Relaxed structures: F-43m BP(110) on P-3m1 SrMg2As2(0001)

5 cells of BP(110) on 4 of SrMg2As2(0001), with [001] along [11-20]; the film is strained by −2.8% and −4.7% in the plane and +1.2% along its normal. The learned potential PET-MAD placed the film on the substrate, for up to three pairs of terminations. DFT then relaxed up to 6 Å on each side of the interface, with the rest of the substrate held and the rest of the film rigid, and the same atoms of each slab alone.

The interface (24 As, 70 B, 24 Mg, 70 P and 12 Sr atoms), relaxed in r2SCAN+rVV10:
200
Lattice="4.402 0 0 0 15.2489 0 0 0 57.6" pbc="T T F"
Mg 2.197 1.274 6.785
Mg 4.398 5.087 6.785
Mg 2.197 8.899 6.785
Mg 4.398 12.711 6.785
As 4.399 2.544 7.371
As 2.198 6.356 7.371
As 4.399 10.168 7.371
As 2.198 13.98 7.371
Sr 0.001 0.004 9.382
Sr 2.202 3.816 9.382
Sr 0.001 7.629 9.382
Sr 2.202 11.441 9.382
As 2.201 1.271 11.301
As 0 5.083 11.301
As 2.201 8.895 11.301
As 0 12.707 11.301
Mg 0 2.542 12.108
Mg 2.201 6.354 12.108
Mg 0 10.166 12.108
Mg 2.201 13.978 12.108
Mg 2.201 1.271 14.006
Mg 0 5.083 14.006
Mg 2.201 8.895 14.006
Mg 0 12.707 14.006
As 0 2.542 14.813
As 2.201 6.354 14.813
As 0 10.166 14.813
As 2.201 13.978 14.813
Sr 0 0 16.751
Sr 2.201 3.812 16.751
Sr 0 7.625 16.751
Sr 2.201 11.437 16.751
As 2.201 1.271 18.69
As 0 5.083 18.69
As 2.201 8.895 18.69
As 0 12.707 18.69
Mg 0 2.542 19.496
Mg 2.201 6.354 19.496
Mg 0 10.166 19.496
Mg 2.201 13.978 19.496
Mg 2.201 1.271 21.395
Mg 0 5.083 21.395
Mg 2.201 8.895 21.395
Mg 0 12.707 21.395
As 4.397 2.54 22.188
As 2.195 6.358 22.194
As 4.399 10.173 22.208
As 2.194 13.972 22.193
Sr 2.195 3.826 24.135
Sr 4.367 15.23 24.137
Sr 4.37 7.622 24.169
Sr 2.196 11.454 24.189
As 2.086 1.273 26.008
As 0.053 5.075 26.108
As 2.1 8.894 26.088
As 0.07 12.759 26.199
Mg 4.28 2.53 26.755
Mg 4.297 10.175 26.854
Mg 2.25 6.313 26.954
Mg 2.266 14.067 26.963
P 3.452 11.666 29.347
P 3.475 14.695 29.336
P 3.477 2.55 29.359
P 3.436 5.608 29.384
P 3.47 8.617 29.418
B 0.026 0.995 29.793
B 0.031 4.082 29.82
B 0.081 13.175 29.761
B 0.022 7.103 29.904
B 0.015 10.158 29.885
P 1.358 0.991 31.139
B 2.461 2.534 31.129
P 1.38 13.187 31.145
B 2.497 14.722 31.135
P 1.359 4.075 31.164
B 2.499 5.587 31.188
P 1.368 7.097 31.206
B 2.476 8.624 31.178
P 1.367 10.153 31.188
B 2.504 11.658 31.164
B 0.292 1.002 32.79
P 3.558 2.526 32.761
B 0.29 4.05 32.807
P 3.567 5.576 32.8
B 0.289 7.103 32.832
P 3.563 8.628 32.796
B 0.294 10.15 32.822
P 3.571 11.676 32.784
B 0.301 13.2 32.793
P 3.568 14.723 32.765
P 1.37 1.001 34.408
B 2.501 2.524 34.405
P 1.37 4.046 34.416
B 2.497 5.573 34.419
P 1.373 7.102 34.428
B 2.498 8.628 34.421
P 1.374 10.153 34.424
B 2.502 11.679 34.413
P 1.372 13.203 34.411
B 2.502 14.726 34.404
B 0.301 1.002 36.033
P 3.572 2.527 36.033
B 0.301 4.051 36.033
P 3.572 5.576 36.033
B 0.301 7.101 36.033
P 3.572 8.626 36.033
B 0.301 10.151 36.033
P 3.572 11.676 36.033
B 0.301 13.201 36.033
P 3.572 14.726 36.033
P 1.371 1.002 37.652
B 2.502 2.527 37.653
P 1.371 4.051 37.652
B 2.502 5.576 37.653
P 1.371 7.101 37.652
B 2.502 8.626 37.653
P 1.371 10.151 37.652
B 2.502 11.676 37.653
P 1.371 13.201 37.652
B 2.502 14.726 37.653
B 0.301 1.002 39.272
P 3.572 2.527 39.272
B 0.301 4.051 39.272
P 3.572 5.576 39.272
B 0.301 7.101 39.272
P 3.572 8.626 39.272
B 0.301 10.151 39.272
P 3.572 11.676 39.272
B 0.301 13.201 39.272
P 3.572 14.726 39.272
P 1.371 1.002 40.891
B 2.502 2.527 40.892
P 1.371 4.051 40.891
B 2.502 5.576 40.892
P 1.371 7.101 40.891
B 2.502 8.626 40.892
P 1.371 10.151 40.891
B 2.502 11.676 40.892
P 1.371 13.201 40.891
B 2.502 14.726 40.892
B 0.301 1.002 42.511
P 3.572 2.527 42.511
B 0.301 4.051 42.511
P 3.572 5.576 42.511
B 0.301 7.101 42.511
P 3.572 8.626 42.511
B 0.301 10.151 42.511
P 3.572 11.676 42.511
B 0.301 13.201 42.511
P 3.572 14.726 42.511
P 1.371 1.002 44.13
B 2.502 2.527 44.13
P 1.371 4.051 44.13
B 2.502 5.576 44.13
P 1.371 7.101 44.13
B 2.502 8.626 44.13
P 1.371 10.151 44.13
B 2.502 11.676 44.13
P 1.371 13.201 44.13
B 2.502 14.726 44.13
B 0.301 1.002 45.75
P 3.572 2.527 45.749
B 0.301 4.051 45.75
P 3.572 5.576 45.749
B 0.301 7.101 45.75
P 3.572 8.626 45.749
B 0.301 10.151 45.75
P 3.572 11.676 45.749
B 0.301 13.201 45.75
P 3.572 14.726 45.749
P 1.368 1 47.377
B 2.502 2.524 47.353
P 1.368 4.049 47.377
B 2.502 5.574 47.353
P 1.368 7.099 47.377
B 2.502 8.624 47.353
P 1.368 10.149 47.377
B 2.502 11.674 47.353
P 1.368 13.199 47.377
B 2.502 14.724 47.353
B 0.301 1.002 49.02
P 3.579 2.526 48.983
B 0.301 4.051 49.02
P 3.579 5.576 48.983
B 0.301 7.101 49.02
P 3.579 8.626 48.983
B 0.301 10.151 49.02
P 3.579 11.676 48.983
B 0.301 13.201 49.02
P 3.579 14.726 48.983
B 2.224 2.527 50.29
B 2.224 5.577 50.29
B 2.224 8.627 50.29
B 2.224 11.676 50.29
B 2.224 14.726 50.29
P 1.27 1.002 50.808
P 1.27 4.052 50.808
P 1.27 7.102 50.808
P 1.27 10.151 50.808
P 1.27 13.201 50.808

The strained slab of F-43m BP(110) alone (70 B and 70 P atoms), relaxed in r2SCAN+rVV10:
140
Lattice="4.402 0 0 0 15.2489 0 0 0 34.56" pbc="T T F"
P 3.416 2.534 6.541
P 3.415 5.584 6.541
P 3.415 8.634 6.541
P 3.415 11.684 6.541
P 3.415 14.733 6.541
B 4.378 1.009 7.067
B 4.378 4.059 7.067
B 4.377 7.109 7.067
B 4.378 10.159 7.067
B 4.378 13.209 7.067
P 1.341 1.01 8.373
B 2.463 2.535 8.351
P 1.341 4.06 8.374
B 2.462 5.585 8.35
P 1.34 7.11 8.374
B 2.462 8.634 8.35
P 1.341 10.159 8.374
B 2.462 11.684 8.35
P 1.341 13.209 8.374
B 2.462 14.734 8.351
B 0.264 1.01 10.01
P 3.536 2.535 9.981
B 0.264 4.06 10.011
P 3.535 5.585 9.98
B 0.263 7.11 10.011
P 3.535 8.635 9.98
B 0.264 10.159 10.011
P 3.536 11.684 9.98
B 0.264 13.209 10.01
P 3.536 14.734 9.981
P 1.341 1.01 11.617
B 2.469 2.534 11.61
P 1.341 4.059 11.618
B 2.469 5.585 11.611
P 1.341 7.109 11.617
B 2.469 8.634 11.611
P 1.341 10.16 11.617
B 2.469 11.684 11.61
P 1.341 13.209 11.617
B 2.469 14.734 11.611
B 0.269 1.01 13.232
P 3.54 2.535 13.231
B 0.269 4.06 13.232
P 3.54 5.585 13.231
B 0.269 7.11 13.232
P 3.54 8.635 13.231
B 0.269 10.159 13.232
P 3.54 11.684 13.231
B 0.269 13.209 13.232
P 3.54 14.734 13.231
P 1.339 1.01 14.851
B 2.47 2.535 14.851
P 1.339 4.06 14.851
B 2.47 5.585 14.851
P 1.339 7.11 14.851
B 2.47 8.635 14.851
P 1.339 10.159 14.851
B 2.47 11.684 14.851
P 1.339 13.209 14.851
B 2.47 14.734 14.851
B 0.269 1.01 16.47
P 3.54 2.535 16.47
B 0.269 4.06 16.47
P 3.54 5.585 16.47
B 0.269 7.11 16.47
P 3.54 8.635 16.47
B 0.269 10.159 16.47
P 3.54 11.684 16.47
B 0.269 13.209 16.47
P 3.54 14.734 16.47
P 1.339 1.01 18.089
B 2.47 2.535 18.09
P 1.339 4.06 18.089
B 2.47 5.585 18.09
P 1.339 7.11 18.089
B 2.47 8.635 18.09
P 1.339 10.159 18.089
B 2.47 11.684 18.09
P 1.339 13.209 18.089
B 2.47 14.734 18.09
B 0.269 1.01 19.709
P 3.54 2.535 19.709
B 0.269 4.06 19.709
P 3.54 5.585 19.709
B 0.269 7.11 19.709
P 3.54 8.635 19.709
B 0.269 10.159 19.709
P 3.54 11.684 19.709
B 0.269 13.209 19.709
P 3.54 14.734 19.709
P 1.339 1.01 21.328
B 2.47 2.535 21.328
P 1.339 4.06 21.328
B 2.47 5.585 21.328
P 1.339 7.11 21.328
B 2.47 8.635 21.328
P 1.339 10.159 21.328
B 2.47 11.684 21.328
P 1.339 13.209 21.328
B 2.47 14.734 21.328
B 0.269 1.01 22.948
P 3.54 2.535 22.947
B 0.269 4.06 22.948
P 3.54 5.585 22.947
B 0.269 7.11 22.948
P 3.54 8.635 22.947
B 0.269 10.159 22.948
P 3.54 11.684 22.947
B 0.269 13.209 22.948
P 3.54 14.734 22.947
P 1.336 1.008 24.575
B 2.47 2.533 24.551
P 1.336 4.058 24.575
B 2.47 5.583 24.551
P 1.336 7.107 24.575
B 2.47 8.632 24.551
P 1.336 10.157 24.575
B 2.47 11.682 24.551
P 1.336 13.207 24.575
B 2.47 14.732 24.551
B 0.269 1.01 26.218
P 3.547 2.535 26.182
B 0.269 4.06 26.218
P 3.547 5.585 26.182
B 0.269 7.11 26.218
P 3.547 8.634 26.182
B 0.269 10.159 26.218
P 3.547 11.684 26.182
B 0.269 13.209 26.218
P 3.547 14.734 26.182
B 2.192 2.535 27.488
B 2.192 5.585 27.488
B 2.192 8.635 27.488
B 2.192 11.685 27.488
B 2.192 14.735 27.488
P 1.238 1.01 28.006
P 1.238 4.06 28.006
P 1.238 7.11 28.006
P 1.238 10.16 28.006
P 1.238 13.21 28.006
